Relaxed structures: Cm ScAl3N4(010) [wurtzite (11-20)] on Pca21 ZrO2(210)

2 cells of ScAl3N4(010) on 2 of ZrO2(210), with [101] along [001]; the film is strained by +2.1% and +0.6% in the plane and −0.8% along its normal. The learned potential PET-MAD placed the film on the substrate, for up to three pairs of terminations. DFT then relaxed up to 6 Å on each side of the interface, with the rest of the substrate held and the rest of the film rigid, and the same atoms of each slab alone.

The interface (72 Al, 96 N, 128 O, 24 Sc and 64 Zr atoms), relaxed in r2SCAN+rVV10:
384
Lattice="10.1708 0 0 0 11.4182 0 0 0 50.4" pbc="T T F"
O 1.183 0.812 6.666
O 6.269 0.812 6.666
O 0.908 6.383 6.684
O 5.994 6.383 6.684
Zr 0.156 10.696 7.337
Zr 5.242 10.696 7.337
Zr 2.077 5.038 7.5
Zr 7.163 5.038 7.5
O 1.365 9.082 7.474
O 6.45 9.082 7.474
O 0.933 3.413 7.653
O 3.45 3.358 7.747
O 6.018 3.413 7.653
O 8.536 3.358 7.747
O 3.963 8.962 7.651
O 9.049 8.962 7.651
O 3.495 0.03 8.059
O 8.58 0.03 8.059
Zr 2.285 1.734 8.101
Zr 7.37 1.734 8.101
Zr 0.126 7.461 8.206
Zr 5.211 7.461 8.206
O 3.485 6.183 8.394
O 8.57 6.183 8.394
Zr 2.652 9.583 9.079
Zr 7.737 9.583 9.079
O 0.988 5.552 9.211
O 6.073 5.552 9.211
O 0.963 10.987 9.155
O 6.049 10.987 9.155
Zr 4.877 3.674 9.352
Zr 9.963 3.674 9.352
O 1.147 2.076 9.79
O 6.233 2.076 9.79
O 1.335 8.084 9.904
O 6.421 8.084 9.904
O 3.71 1.989 10.005
O 8.795 1.989 10.005
O 3.888 8.02 10.103
O 8.974 8.02 10.103
O 3.226 4.455 10.414
O 8.312 4.455 10.414
Zr 2.62 6.39 10.443
Zr 7.706 6.39 10.443
Zr 5.037 0.492 10.748
Zr 10.122 0.492 10.748
O 3.323 10.703 10.716
O 8.409 10.703 10.716
O 0.657 3.892 11.442
O 5.743 3.892 11.442
Zr 2.471 2.771 11.517
Zr 7.556 2.771 11.517
Zr 0.025 8.291 11.784
Zr 5.11 8.291 11.784
O 0.736 10.186 11.787
O 5.821 10.186 11.787
O 1.271 6.563 12.096
O 6.357 6.563 12.096
O 1.271 1.2 12.276
O 6.357 1.2 12.276
O 3.814 6.478 12.26
O 8.9 6.478 12.26
O 3.814 1.115 12.44
O 8.9 1.115 12.44
O 3.252 8.909 12.722
O 8.337 8.909 12.722
Zr 2.551 10.823 12.749
Zr 7.636 10.823 12.749
Zr 0.008 4.964 13.036
Zr 5.094 4.964 13.036
O 3.252 3.834 13.052
O 8.337 3.834 13.052
Zr 2.551 7.206 13.838
Zr 7.636 7.206 13.838
O 0.709 8.336 13.822
O 5.795 8.336 13.822
Zr 0.008 1.347 14.125
Zr 5.094 1.347 14.125
O 0.709 3.261 14.152
O 5.795 3.261 14.152
O 1.271 11.055 14.434
O 6.357 11.055 14.434
O 1.271 5.692 14.614
O 6.357 5.692 14.614
O 3.814 10.97 14.598
O 8.9 10.97 14.598
O 3.814 5.607 14.778
O 8.9 5.607 14.778
O 3.252 1.983 15.06
O 8.337 1.983 15.06
Zr 2.551 3.897 15.087
Zr 7.636 3.897 15.087
O 3.252 8.326 15.39
O 8.337 8.326 15.39
Zr 0.008 9.456 15.374
Zr 5.094 9.456 15.374
Zr 2.551 0.28 16.176
Zr 7.636 0.28 16.176
O 0.709 1.41 16.16
O 5.795 1.41 16.16
Zr 0.008 5.839 16.463
Zr 5.094 5.839 16.463
O 0.709 7.753 16.49
O 5.795 7.753 16.49
O 1.271 4.129 16.772
O 6.357 4.129 16.772
O 3.814 4.044 16.936
O 8.9 4.044 16.936
O 1.271 10.184 16.952
O 6.357 10.184 16.952
O 3.814 10.099 17.116
O 8.9 10.099 17.116
O 3.252 6.475 17.399
O 8.337 6.475 17.399
Zr 2.551 8.389 17.425
Zr 7.636 8.389 17.425
O 3.252 1.4 17.729
O 8.337 1.4 17.729
Zr 0.008 2.53 17.713
Zr 5.094 2.53 17.713
Zr 2.551 4.772 18.514
Zr 7.636 4.772 18.514
O 0.709 5.902 18.498
O 5.795 5.902 18.498
O 0.709 0.827 18.828
O 5.795 0.827 18.828
Zr 0.008 10.331 18.802
Zr 5.094 10.331 18.802
O 1.271 8.621 19.111
O 6.357 8.621 19.111
O 1.271 3.258 19.29
O 6.357 3.258 19.29
O 3.814 8.536 19.274
O 8.9 8.536 19.274
O 3.793 3.21 19.441
O 8.89 3.217 19.42
Zr 2.563 1.447 19.731
Zr 7.664 1.447 19.719
O 8.319 10.948 19.698
O 3.248 10.957 19.734
O 3.289 5.867 20.133
O 8.349 5.87 20.13
Zr 10.15 7.025 20.12
Zr 5.12 7.057 20.095
Zr 2.532 9.264 20.847
O 0.688 10.368 20.822
O 5.788 10.365 20.826
Zr 7.663 9.264 20.862
Zr 0.017 3.394 21.085
Zr 5.116 3.415 21.08
O 0.753 5.306 21.186
O 5.799 5.325 21.171
O 8.938 1.63 21.435
O 1.303 1.654 21.445
O 6.373 1.713 21.377
O 3.832 1.647 21.496
O 6.356 7.766 21.71
O 1.272 7.717 21.758
O 3.831 7.817 21.777
O 8.899 7.77 21.791
Zr 2.562 6.075 22.067
Zr 7.607 6.074 22.171
Zr 5.113 0.125 22.331
O 8.497 4.083 22.255
Zr 0.026 0.097 22.415
O 3.396 4.074 22.351
O 3.239 10.439 22.393
O 8.388 10.405 22.376
Zr 7.648 2.305 23.049
Zr 2.54 2.241 23.117
O 0.731 3.406 23.088
O 5.776 3.438 23.095
O 0.79 9.851 23.557
O 5.845 9.884 23.589
O 3.704 6.242 23.695
O 8.873 6.169 23.703
Zr 5.08 7.981 23.677
O 6.399 0.835 23.806
Zr 10.155 7.876 23.785
O 8.942 0.886 23.859
O 3.923 0.819 23.96
O 6.158 6.161 23.965
O 1.269 0.838 24.081
Zr 4.547 4.498 24.233
Zr 2.612 10.629 24.345
Zr 9.786 4.418 24.358
O 1.033 6.005 24.4
Zr 7.733 10.707 24.374
O 8.416 8.804 24.639
O 3.359 8.8 24.686
O 2.957 3.339 24.819
O 8.012 3.378 24.773
Sc 5.549 0.861 25.756
N 0.134 2.72 25.933
N 0.404 8.114 25.906
Al 0.942 1.05 26.046
Sc 6.325 6.289 26.042
N 5.562 8.191 26.043
N 5.281 2.814 26.127
N 7.758 0.593 26.18
Al 8.449 2.409 26.235
Al 1.283 6.468 26.181
N 2.812 0.716 26.289
Al 3.701 8.098 26.337
Al 8.7 8.11 26.29
Al 3.449 2.555 26.367
N 3.079 6.394 26.398
N 8.214 6.385 26.399
N 5.319 10.998 27.444
Sc 0.907 9.286 27.52
N 0.302 11.346 27.483
Sc 0.888 3.566 27.646
Al 6.077 9.248 27.553
Al 6.054 3.535 27.71
N 5.462 5.281 27.658
N 0.455 5.548 27.677
N 2.987 9.228 27.699
N 8.078 9.268 27.675
Al 3.466 11.087 27.723
Al 8.566 11.159 27.657
N 2.956 3.54 27.847
N 8.013 3.502 27.757
Al 3.581 5.377 27.805
Al 8.701 5.41 27.818
Sc 5.994 0.619 29.125
Al 0.968 0.7 29.21
N 0.287 2.435 29.233
Sc 6.049 6.391 29.244
N 0.337 8.184 29.162
N 5.503 8.425 29.212
N 8.083 0.639 29.277
N 2.95 0.674 29.298
Al 8.573 2.511 29.305
N 5.477 2.631 29.293
Al 1.05 6.426 29.271
Al 8.613 8.247 29.281
Al 3.587 8.305 29.298
Al 3.567 2.569 29.35
N 3.012 6.417 29.362
N 8.134 6.377 29.361
Sc 0.937 3.513 30.835
N 5.42 5.284 30.84
N 0.431 5.534 30.845
Sc 0.939 9.223 30.818
Al 6.093 9.266 30.826
N 8.075 9.254 30.849
N 5.413 11.017 30.802
Al 8.663 11.148 30.847
N 0.408 11.236 30.813
N 3.022 3.52 30.898
Al 6.099 3.536 30.852
N 8.073 3.542 30.869
Al 3.534 5.394 30.893
Al 8.688 5.44 30.889
N 3.03 9.235 30.868
Al 3.521 11.105 30.865
Al 1.004 0.698 32.437
N 2.984 0.694 32.436
Sc 6.042 0.658 32.437
N 8.134 0.658 32.436
N 0.311 2.436 32.437
Al 8.607 2.54 32.436
Al 3.601 2.589 32.436
N 5.519 2.67 32.437
Al 1.004 6.407 32.437
N 2.984 6.404 32.436
Sc 6.042 6.367 32.437
N 8.134 6.368 32.436
N 0.311 8.145 32.437
Al 8.607 8.249 32.436
Al 3.601 8.298 32.436
N 5.519 8.379 32.437
Sc 0.957 3.513 34.025
N 3.049 3.513 34.024
N 8.069 3.549 34.024
Al 6.089 3.553 34.025
N 5.396 5.29 34.025
Al 3.522 5.395 34.024
Al 8.687 5.444 34.024
N 0.434 5.524 34.025
Sc 0.957 9.222 34.025
N 3.049 9.222 34.024
Al 6.089 9.262 34.025
N 8.069 9.258 34.024
N 5.396 10.999 34.025
Al 3.522 11.104 34.024
N 0.434 11.233 34.025
Al 8.687 11.153 34.024
Al 1.004 0.698 35.613
N 2.984 0.694 35.612
Sc 6.042 0.658 35.613
N 8.134 0.658 35.613
N 0.311 2.436 35.613
Al 8.607 2.54 35.613
Al 3.601 2.589 35.613
N 5.519 2.67 35.613
Al 1.004 6.407 35.613
N 2.984 6.404 35.612
Sc 6.042 6.367 35.613
N 8.134 6.368 35.613
N 0.311 8.145 35.613
Al 8.607 8.249 35.613
Al 3.601 8.298 35.613
N 5.519 8.379 35.613
Sc 0.957 3.513 37.201
N 3.049 3.513 37.201
N 8.069 3.549 37.2
Al 6.089 3.553 37.201
N 5.396 5.29 37.202
Al 3.522 5.395 37.201
Al 8.687 5.444 37.201
N 0.434 5.524 37.202
Sc 0.957 9.222 37.201
N 3.049 9.222 37.201
Al 6.089 9.262 37.201
N 8.069 9.258 37.2
N 5.396 10.999 37.202
Al 3.522 11.104 37.201
N 0.434 11.233 37.202
Al 8.687 11.153 37.201
Al 1.004 0.698 38.789
N 2.984 0.694 38.789
Sc 6.042 0.658 38.79
N 8.134 0.658 38.789
N 0.311 2.436 38.79
Al 8.607 2.54 38.789
Al 3.601 2.589 38.789
N 5.519 2.67 38.79
Al 1.004 6.407 38.789
N 2.984 6.404 38.789
Sc 6.042 6.367 38.79
N 8.134 6.368 38.789
N 0.311 8.145 38.79
Al 8.607 8.249 38.789
Al 3.601 8.298 38.789
N 5.519 8.379 38.79
N 3.029 3.501 40.338
Al 3.522 5.376 40.33
Al 8.676 5.429 40.317
N 3.029 9.21 40.338
Al 3.522 11.085 40.33
Al 8.676 11.138 40.317
Sc 0.942 3.49 40.437
Al 6.081 3.548 40.358
N 8.07 3.534 40.356
N 5.41 5.303 40.426
N 0.419 5.514 40.358
Sc 0.942 9.199 40.437
N 8.07 9.243 40.356
Al 6.081 9.257 40.358
N 5.41 11.012 40.426
N 0.419 11.223 40.358
N 2.976 0.657 41.944
N 8.081 0.66 41.905
N 2.976 6.366 41.944
N 8.081 6.369 41.905
Al 0.995 0.631 41.993
Al 8.607 2.504 41.954
Al 3.521 2.552 41.955
N 5.441 2.678 41.955
Al 0.995 6.34 41.993
Al 8.607 8.213 41.954
Al 3.521 8.261 41.955
N 5.441 8.387 41.955
Sc 5.987 0.675 42.094
N 0.31 2.39 42.077
Sc 5.987 6.385 42.094
N 0.31 8.099 42.077
Al 8.763 5.208 43.166
Al 8.763 10.917 43.166
Al 6.174 3.73 43.286
Al 3.581 5.13 43.251
Al 6.174 9.439 43.286
Al 3.581 10.839 43.251
N 2.83 3.508 43.375
N 7.983 3.577 43.377
N 0.359 5.357 43.446
N 2.83 9.217 43.375
N 7.983 9.286 43.377
N 0.359 11.066 43.446
Sc 0.893 3.442 43.747
N 5.331 5.267 43.651
Sc 0.893 9.152 43.747
N 5.331 10.976 43.651

The strained slab of Cm ScAl3N4(010) [wurtzite (11-20)] alone (72 Al, 96 N and 24 Sc atoms), relaxed in r2SCAN+rVV10:
192
Lattice="10.1708 0 0 0 11.4182 0 0 0 32" pbc="T T F"
Sc 5.983 0.569 7.064
N 0.231 2.408 7.15
Sc 5.983 6.278 7.064
N 0.231 8.117 7.15
N 5.441 2.474 7.407
N 5.441 8.184 7.407
N 2.88 0.725 7.45
N 7.904 0.659 7.466
Al 1.077 0.869 7.523
N 2.88 6.434 7.45
N 7.904 6.368 7.466
Al 1.077 6.578 7.523
Al 8.655 2.282 7.577
Al 8.655 7.991 7.577
Al 3.672 2.344 7.675
Al 3.672 8.053 7.675
Sc 0.893 3.537 8.709
N 5.384 5.236 8.727
Sc 0.893 9.246 8.709
N 5.384 10.945 8.727
Al 6.079 3.491 8.832
Al 6.079 9.201 8.832
N 2.979 3.518 8.926
N 8.052 3.517 8.884
Al 3.514 5.359 8.867
Al 8.602 5.408 8.881
N 0.349 5.53 8.87
N 2.98 9.227 8.926
N 8.052 9.226 8.884
Al 3.514 11.068 8.867
Al 8.602 11.117 8.881
N 0.349 11.239 8.87
Sc 6.016 0.658 10.336
Sc 6.016 6.367 10.336
N 0.326 2.449 10.377
N 0.326 8.158 10.377
Al 1.001 0.696 10.462
N 2.988 0.689 10.474
N 8.103 0.652 10.488
Al 8.606 2.519 10.488
Al 3.581 2.592 10.521
N 5.492 2.678 10.473
Al 1.001 6.405 10.462
N 2.988 6.398 10.474
N 8.103 6.361 10.488
Al 8.606 8.229 10.488
Al 3.581 8.302 10.522
N 5.492 8.387 10.473
Sc 0.935 3.524 12
Al 6.101 3.561 12.03
N 8.082 3.553 12.038
N 5.427 5.314 11.994
Al 3.538 5.408 12.045
N 0.418 5.538 12.037
Al 8.674 5.45 12.045
Sc 0.935 9.233 12
Al 6.101 9.27 12.03
N 8.082 9.262 12.038
N 5.427 11.024 11.994
Al 3.538 11.117 12.045
N 0.418 11.247 12.037
Al 8.674 11.159 12.045
N 3.024 3.538 12.063
N 3.024 9.246 12.063
Al 1.008 0.711 13.618
N 2.988 0.708 13.617
Sc 6.047 0.671 13.618
N 8.139 0.672 13.617
N 0.315 2.449 13.618
Al 3.606 2.603 13.617
Al 8.612 2.553 13.617
N 5.524 2.683 13.618
Al 1.008 6.42 13.618
N 2.988 6.417 13.617
Sc 6.047 6.38 13.618
N 8.139 6.381 13.617
N 0.315 8.158 13.618
Al 3.606 8.312 13.617
Al 8.612 8.263 13.617
N 5.524 8.392 13.618
Sc 0.961 3.526 15.206
N 3.053 3.526 15.205
Al 6.094 3.566 15.206
N 8.073 3.562 15.205
N 5.401 5.303 15.206
Al 3.526 5.408 15.205
N 0.438 5.537 15.206
Al 8.691 5.457 15.205
Sc 0.961 9.235 15.206
N 3.053 9.235 15.205
Al 6.094 9.275 15.206
N 8.073 9.271 15.205
N 5.401 11.012 15.206
Al 3.526 11.117 15.205
N 0.438 11.246 15.206
Al 8.691 11.166 15.205
Al 1.008 0.711 16.794
N 2.988 0.708 16.793
Sc 6.047 0.671 16.794
N 8.139 0.672 16.794
N 0.315 2.449 16.794
Al 3.606 2.603 16.793
Al 8.612 2.553 16.794
N 5.524 2.683 16.794
Al 1.008 6.42 16.794
N 2.988 6.417 16.793
Sc 6.047 6.38 16.794
N 8.139 6.381 16.794
N 0.315 8.158 16.794
Al 3.606 8.312 16.793
Al 8.612 8.263 16.794
N 5.524 8.392 16.794
Sc 0.961 3.526 18.382
N 3.053 3.526 18.382
Al 6.094 3.566 18.382
N 8.073 3.562 18.381
N 5.401 5.303 18.382
Al 3.526 5.408 18.382
N 0.438 5.537 18.382
Al 8.691 5.457 18.381
Sc 0.961 9.235 18.382
N 3.053 9.235 18.382
Al 6.094 9.275 18.382
N 8.073 9.271 18.381
N 5.401 11.012 18.382
Al 3.526 11.117 18.382
N 0.438 11.246 18.382
Al 8.691 11.166 18.381
Al 1.008 0.711 19.97
N 2.988 0.708 19.969
Sc 6.047 0.671 19.97
N 8.139 0.672 19.97
N 0.315 2.449 19.971
Al 3.606 2.603 19.97
Al 8.612 2.553 19.97
N 5.524 2.683 19.971
Al 1.008 6.42 19.97
N 2.988 6.417 19.969
Sc 6.047 6.38 19.97
N 8.139 6.381 19.97
N 0.315 8.158 19.971
Al 3.606 8.312 19.97
Al 8.612 8.263 19.97
N 5.524 8.392 19.971
N 3.033 3.514 21.519
N 8.074 3.547 21.537
Al 6.086 3.561 21.539
Al 3.526 5.389 21.511
Al 8.68 5.442 21.498
N 0.423 5.527 21.539
N 3.033 9.223 21.519
Al 6.086 9.271 21.539
N 8.074 9.256 21.537
Al 3.526 11.098 21.511
N 0.423 11.236 21.539
Al 8.68 11.151 21.498
Sc 0.946 3.503 21.617
N 5.415 5.316 21.607
Sc 0.946 9.212 21.617
N 5.415 11.025 21.607
N 2.98 0.67 23.125
N 8.086 0.673 23.086
Al 8.611 2.517 23.135
Al 3.525 2.565 23.136
N 5.445 2.691 23.135
N 2.98 6.379 23.125
N 8.086 6.382 23.086
Al 8.611 8.226 23.135
Al 3.525 8.274 23.136
N 5.445 8.4 23.135
Al 0.999 0.644 23.174
Al 0.999 6.354 23.174
Sc 5.992 0.689 23.275
N 0.315 2.403 23.258
Sc 5.992 6.398 23.275
N 0.315 8.112 23.258
Al 8.768 5.221 24.347
Al 8.768 10.93 24.347
Al 3.586 5.143 24.432
Al 3.586 10.852 24.432
Al 6.179 3.743 24.466
Al 6.179 9.452 24.466
N 2.835 3.521 24.556
N 7.987 3.59 24.558
N 0.364 5.37 24.627
N 2.835 9.23 24.556
N 7.987 9.299 24.558
N 0.364 11.079 24.627
N 5.335 5.28 24.831
N 5.335 10.989 24.831
Sc 0.897 3.456 24.928
Sc 0.897 9.165 24.928
